Relaxed surfaces of NiZn4 (P213)

Miller indices refer to the conventional cell with roughly a = 6.4 Å. A slab's termination, or an adsorbate's site, needn't be the most stable one. Unless it was free, the lattice is the bulk crystal's, which may come from another functional.

A (111) slab (12 Ni and 48 Zn atoms), relaxed in r2SCAN with the first 20 atoms held:
60
Lattice="9.024 0 0 4.512 7.815 0 0 0 24.4012" pbc="T T F"
Zn 10.204 4.174 10.674
Zn 7.537 4.706 10.674
Zn 9.331 6.749 10.674
Zn 8.461 2.28 11.248
Zn 11.843 6.187 11.248
Zn 6.768 7.163 11.248
Ni 0 0 11.734
Zn 6.382 0.725 11.969
Zn 1.949 1.926 11.969
Zn 5.206 5.164 11.969
Zn 4.512 2.605 12.168
Ni 3.969 0.313 12.621
Ni 6.768 3.281 12.621
Ni 2.799 4.221 12.621
Zn 9.41 3.744 13.226
Zn 7.561 5.608 13.226
Zn 10.1 6.278 13.226
Zn 1.562 0.014 13.727
Zn 8.231 1.346 13.727
Zn 3.743 6.455 13.727
Zn 9.25 1.471 7.168
Zn 5.673 6.884 7.168
Zn 12.149 7.275 7.168
Zn 2.831 1.03 7.485
Zn 6.716 1.937 7.485
Zn 3.989 4.848 7.485
Ni 4.512 2.605 8.135
Zn 10.91 3.372 8.124
Zn 6.489 4.495 8.124
Zn 9.672 7.763 8.124
Zn 9.024 5.21 8.266
Ni 8.459 2.964 8.916
Ni 11.252 5.844 8.916
Ni 7.361 6.822 8.916
Zn 7.542 0.401 9.612
Zn 1.088 1.083 9.612
Zn 4.906 6.332 9.612
Zn 3.75 1.227 10.036
Zn 6.086 2.635 10.036
Zn 3.699 3.954 10.036
Zn 5.701 1.555 14.357
Zn 3.008 2.1 14.357
Zn 4.827 4.16 14.357
Zn 7.326 3.597 14.882
Zn 11.27 4.545 14.882
Zn 8.477 7.487 14.882
Ni 9.024 5.21 15.282
Zn 9.691 2.465 15.973
Zn 6.313 6.005 15.973
Zn 11.068 7.161 15.973
Zn 0 0 16.069
Ni 2.382 0.685 16.332
Ni 7.24 1.72 16.332
Ni 3.914 5.409 16.332
Zn 4.857 1.181 16.911
Zn 3.106 3.018 16.911
Zn 5.573 3.616 16.911
Zn 8.076 3.992 17.264
Zn 10.553 4.998 17.264
Zn 8.443 6.64 17.264

A (111) slab (12 Ni and 48 Zn atoms), relaxed in r2SCAN with the first 20 atoms held:
60
Lattice="9.024 0 0 4.512 7.815 0 0 0 24.4579" pbc="T T F"
Zn 7.331 3.582 10.674
Zn 11.28 4.558 10.674
Zn 8.461 7.49 10.674
Ni 9.024 5.21 11.16
Zn 9.717 2.559 11.395
Zn 6.382 5.935 11.395
Zn 10.973 7.136 11.395
Zn 0 0 11.593
Ni 2.256 0.676 12.046
Ni 7.311 1.616 12.046
Ni 3.969 5.523 12.046
Zn 4.898 1.139 12.651
Zn 3.049 3.003 12.651
Zn 5.588 3.673 12.651
Zn 8.255 3.85 13.153
Zn 10.586 5.224 13.153
Zn 8.231 6.556 13.153
Zn 9.331 1.539 13.784
Zn 5.692 6.779 13.784
Zn 12.049 7.311 13.784
Zn 8.461 2.212 7.073
Zn 11.902 6.222 7.073
Zn 6.709 7.196 7.073
Zn 6.347 0.727 7.602
Zn 1.968 1.955 7.602
Zn 4.512 2.605 7.641
Zn 5.221 5.133 7.602
Ni 0 0 7.66
Ni 3.939 0.363 8.388
Ni 6.74 3.229 8.388
Ni 2.857 4.222 8.388
Zn 9.463 3.766 8.842
Zn 7.554 5.551 8.842
Zn 10.055 6.313 8.842
Zn 1.575 0.103 9.545
Zn 8.148 1.312 9.545
Zn 3.814 6.4 9.545
Zn 5.644 1.576 10.067
Zn 3.055 2.139 10.067
Zn 4.837 4.1 10.067
Zn 2.821 0.922 14.371
Zn 6.815 1.982 14.371
Zn 3.9 4.911 14.371
Ni 4.512 2.605 14.773
Zn 10.86 3.285 15.108
Zn 6.439 4.583 15.108
Zn 9.773 7.762 15.108
Zn 9.024 5.21 15.169
Ni 8.467 2.817 15.986
Ni 11.375 5.924 15.986
Ni 7.23 6.889 15.986
Zn 7.597 0.433 16.422
Zn 1.089 1.019 16.422
Zn 4.85 6.362 16.422
Zn 3.725 1.269 16.784
Zn 6.063 2.591 16.784
Zn 3.748 3.955 16.784
Zn 10.134 4.201 17.358
Zn 7.595 4.754 17.358
Zn 9.343 6.676 17.358

A (110) slab (12 Ni and 48 Zn atoms), relaxed in r2SCAN:
60
Lattice="6.3809 0 0 0 9.024 0 0 0 26.8464" pbc="T T F"
Zn 4.899 7.043 7.145
Zn 3.649 2.277 7.229
Zn 2.987 8.794 7.175
Ni 4.331 4.581 7.494
Zn 2.564 6.185 7.493
Ni 5.204 0.481 7.873
Zn 1.271 1.356 8.139
Zn 0.169 5.38 8.089
Zn 0.739 7.885 8.224
Zn 5.736 2.916 8.635
Zn 2.271 3.837 8.748
Zn 4.034 7.932 9.466
Zn 3.527 1.51 9.766
Zn 4.409 5.252 9.751
Ni 2.016 6.286 9.902
Zn 6.004 0.559 10.09
Ni 1.256 2.252 10.538
Zn 0.452 4.523 10.558
Zn 6.154 7.067 10.798
Zn 1.954 8.652 10.775
Zn 5.172 2.668 11.479
Zn 2.91 4.167 11.456
Zn 3.565 6.752 11.749
Ni 4.433 9.01 11.825
Zn 2.82 1.7 12.292
Ni 5.192 5.038 12.286
Zn 0.297 0.822 12.614
Zn 1.266 5.971 12.654
Zn 0.849 3.345 12.969
Zn 5.599 7.445 13.366
Zn 2.409 8.347 13.481
Zn 4.04 3.423 13.878
Zn 4.456 0.797 14.192
Zn 3.488 5.946 14.233
Ni 2.001 1.73 14.56
Zn 6.01 5.068 14.554
Ni 1.242 6.782 15.021
Zn 0.374 0.016 15.097
Zn 6.1 2.601 15.391
Zn 1.982 4.1 15.368
Zn 2.963 8.725 16.048
Zn 5.144 7.14 16.072
Zn 3.643 2.245 16.289
Ni 4.447 4.516 16.308
Zn 2.814 6.209 16.756
Ni 5.206 0.482 16.945
Zn 1.218 1.516 17.095
Zn 0.336 5.258 17.08
Zn 0.844 7.86 17.381
Zn 5.462 2.931 18.099
Zn 2.546 3.852 18.211
Zn 3.93 7.907 18.622
Zn 4.461 5.412 18.707
Zn 3.36 1.388 18.757
Ni 2.013 6.287 18.973
Zn 5.754 0.582 19.354
Ni 1.14 2.187 19.353
Zn 0.458 4.491 19.618
Zn 6.177 6.998 19.671
Zn 1.708 8.749 19.701

A (221) slab (20 Ni and 80 Zn atoms), relaxed in r2SCAN with the first 32 atoms held:
100
Lattice="9.024 0 0 4.512 13.536 0 0 0 24.4348" pbc="T T F"
Ni 4.512 0.571 10.297
Zn 1.87 1.332 10.325
Ni 2.256 3.969 10.256
Zn 5.692 10.315 10.267
Zn 7.331 12.409 10.272
Zn 8.255 7.325 10.457
Zn 4.898 4.58 10.712
Ni 8.481 1.114 11.064
Zn 9.717 11.62 11.244
Zn 3.949 8.649 11.335
Zn 9.331 5.273 11.693
Zn 3.719 2.409 11.848
Zn 6.768 5.827 12.133
Zn 6.461 8.504 12.125
Zn 9.024 9.212 12.131
Ni 7.311 10.89 12.127
Zn 5.588 13.034 12.15
Zn 6.074 1.127 12.21
Zn 7.537 3.307 12.249
Zn 12.073 12.39 12.332
Zn 1.18 2.795 12.394
Zn 2.819 4.889 12.398
Ni 4.512 6.587 12.423
Ni 11.28 9.985 12.383
Zn 10.894 7.348 12.452
Zn 8.255 13.341 12.584
Zn 4.898 10.596 12.839
Ni 8.481 7.13 13.191
Zn 5.206 4.1 13.371
Zn 8.461 1.129 13.462
Zn 9.331 11.289 13.82
Zn 3.719 8.425 13.975
Zn 8.493 10.053 7.1
Zn 5.278 12.965 7.174
Zn 4.708 6.775 7.605
Zn 4.538 10.594 7.652
Zn 8.001 3.7 7.841
Zn 11.211 7.332 7.773
Zn 10.983 9.972 7.764
Zn 7.327 6.391 7.912
Zn 5.706 0.882 7.982
Zn 1.422 2.595 8.024
Zn 6.397 8.795 8.023
Ni 11.914 12.382 7.967
Zn 2.999 0.265 8.057
Zn 8.241 1.209 8.137
Zn 5.574 4.439 8.134
Zn 3.061 4.857 8.08
Ni 6.812 11.36 8.178
Ni 9.001 8.081 8.27
Zn 9.431 12.056 8.363
Zn 3.9 2.566 8.94
Zn 9.673 5.586 8.906
Ni 3.928 8.654 8.911
Zn 4.791 12.753 9.662
Zn 8.201 9.908 9.766
Zn 6.412 2.51 9.934
Ni 7.288 4.964 9.942
Zn 8.999 3.23 10.114
Zn 5.603 7.041 10.061
Zn 10.593 8.652 10.079
Zn 12.063 10.799 10.07
Zn 11.272 13.296 10.066
Zn 3.018 6.4 10.252
Zn 1.957 0.999 14.191
Zn 4.499 1.68 14.213
Ni 2.764 3.414 14.294
Zn 10.129 5.494 14.285
Zn 7.532 9.359 14.295
Zn 6.791 11.872 14.251
Zn 7.589 4.856 14.417
Zn 6.045 7.208 14.389
Ni 6.774 2.483 14.501
Zn 10.219 8.785 14.495
Zn 11.822 10.888 14.491
Ni 4.492 12.58 14.484
Zn 10.846 13.342 14.582
Zn 3.771 5.831 14.69
Zn 9.496 2.977 15.241
Zn 8.502 7.18 15.647
Ni 8.427 13.176 15.578
Zn 5.113 10.296 15.816
Zn 4.853 3.706 16.035
Zn 8.216 0.925 16.121
Zn 3.021 1.815 16.401
Ni 11.634 9.56 16.422
Zn 6.01 13.159 16.372
Ni 8.992 5.058 16.452
Ni 6.795 8.612 16.453
Zn 5.62 1.218 16.577
Zn 2.264 4.365 16.556
Zn 11.013 7.051 16.649
Zn 4.468 8.005 16.622
Zn 7.563 10.979 16.566
Zn 10.042 11.602 16.584
Zn 7.304 3.375 16.715
Zn 12.493 12.013 16.723
Zn 6.54 5.951 16.819
Ni 4.116 5.751 17.049
Zn 9.266 9.17 16.965

A (100) slab (8 Ni and 32 Zn atoms), relaxed in r2SCAN:
40
Lattice="6.3809 0 0 0 6.3809 0 0 0 26.2003" pbc="T T F"
Zn 0.382 0.478 7.148
Zn 5.698 4.381 7.175
Zn 1.238 2.85 7.599
Zn 2.937 0.838 7.911
Ni 5.129 2.077 7.977
Zn 3.416 3.951 8.357
Ni 1.227 5.163 8.631
Zn 5.062 6.127 9.013
Zn 6 3.584 9.628
Zn 0.775 1.225 9.667
Zn 4.008 1.968 10.185
Zn 2.807 5.941 10.253
Zn 1.981 3.462 10.681
Zn 0.259 5.566 11.129
Ni 4.405 4.406 11.181
Ni 1.986 1.191 11.839
Zn 6.113 2.378 11.906
Zn 4.442 0.278 12.259
Zn 3.573 2.785 12.726
Zn 2.373 5.123 12.785
Zn 5.564 4.449 13.415
Zn 0.383 0.406 13.474
Zn 1.252 2.913 13.941
Zn 2.922 0.813 14.294
Ni 5.177 2 14.361
Ni 1.214 5.165 15.019
Zn 3.45 4.005 15.072
Zn 5.171 6.109 15.519
Zn 5.998 3.631 15.947
Zn 0.818 1.222 16.015
Zn 3.966 1.966 16.533
Zn 2.81 5.987 16.572
Zn 1.872 3.445 17.187
Ni 4.418 4.409 17.569
Zn 0.225 5.621 17.843
Ni 1.939 1.114 18.224
Zn 6.127 2.353 18.289
Zn 4.428 0.341 18.602
Zn 2.508 5.19 19.025
Zn 3.573 2.712 19.053
